Relaxed structures: Al0.125Ga0.875As/Al0.1875Ga0.8125As on GaAs(001)

Each layer is strained to the substrate's lattice, and an alloy is one quasirandom cell.

A superlattice of the two layers (Al8As48Ga40), relaxed in r2SCAN:
96
Lattice="7.9917 0 0 0 7.9917 0 0 0 33.9248" pbc="T T T"
Ga 0 3.997 0.7
Ga 3.996 3.998 0.704
Ga 3.995 7.99 0.704
Al 7.991 7.99 0.703
As 1.996 0 2.116
As 5.996 0.002 2.117
As 1.997 3.996 2.118
As 5.994 3.994 2.118
Ga 1.999 1.998 3.534
Al 5.992 1.997 3.531
Ga 1.999 5.994 3.531
Ga 5.993 5.993 3.53
As 3.997 1.999 4.945
As 7.989 1.998 4.943
As 0 5.994 4.945
As 3.996 5.993 4.945
Ga 0.001 0 6.359
Ga 3.994 0 6.359
Ga 0.001 3.996 6.359
Ga 3.994 3.996 6.359
As 1.998 -0.001 7.773
As 5.994 0 7.772
As 1.999 3.997 7.772
As 5.993 3.996 7.771
Ga 1.998 1.999 9.185
Ga 5.994 1.999 9.185
Ga 1.998 5.992 9.185
Ga 5.994 5.992 9.185
As 0 1.996 10.601
As 3.996 1.998 10.6
As 0.001 5.995 10.599
As 3.995 5.994 10.599
Ga 0 3.997 12.01
Ga 3.996 3.998 12.012
Ga 3.995 7.99 12.015
Al 7.99 7.99 12.013
As 1.996 0 13.427
As 5.996 0.002 13.427
As 1.999 3.996 13.425
As 5.993 3.994 13.426
Ga 1.999 1.999 14.843
Al 5.993 1.998 14.84
Ga 2 5.992 14.841
Ga 5.993 5.992 14.839
As 3.998 1.999 16.254
As 7.989 1.996 16.254
As 0 5.996 16.255
As 3.996 5.993 16.255
Al 0.002 0.001 17.668
Ga 3.994 0 17.671
Ga 0.001 3.996 17.667
Ga 3.994 3.996 17.669
As 5.995 0 19.079
As 1.999 3.997 19.082
As 5.993 3.996 19.08
As 1.997 7.991 19.081
Ga 2 1.998 20.494
Ga 5.992 1.998 20.494
Ga 2 5.994 20.495
Ga 5.992 5.994 20.494
As 0 1.998 21.909
As 3.996 1.999 21.91
As 0 5.994 21.909
As 3.996 5.993 21.91
Al 0 0 23.316
Ga 3.996 0 23.325
Al 0 3.996 23.316
Ga 3.996 3.996 23.325
As 1.995 0 24.733
As 5.997 0 24.733
As 1.996 3.996 24.732
As 5.996 3.996 24.732
Ga 2.001 1.999 26.148
Ga 5.991 1.999 26.148
Ga 2.001 5.992 26.148
Ga 5.991 5.992 26.148
As 0 1.996 27.562
As 3.996 1.998 27.563
As 0 5.996 27.562
As 3.996 5.994 27.563
Al 0 0 28.974
Ga 3.996 0 28.978
Ga 0 3.996 28.972
Ga 3.996 3.996 28.974
As 1.996 0 30.387
As 5.996 0 30.388
As 1.999 3.995 30.386
As 5.993 3.996 30.387
Ga 1.999 1.999 31.802
Ga 5.993 1.999 31.802
Ga 2 5.992 31.8
Ga 5.993 5.992 31.801
As 0 1.996 33.216
As 3.996 1.999 33.216
As 0.001 5.995 33.214
As 3.995 5.993 33.215
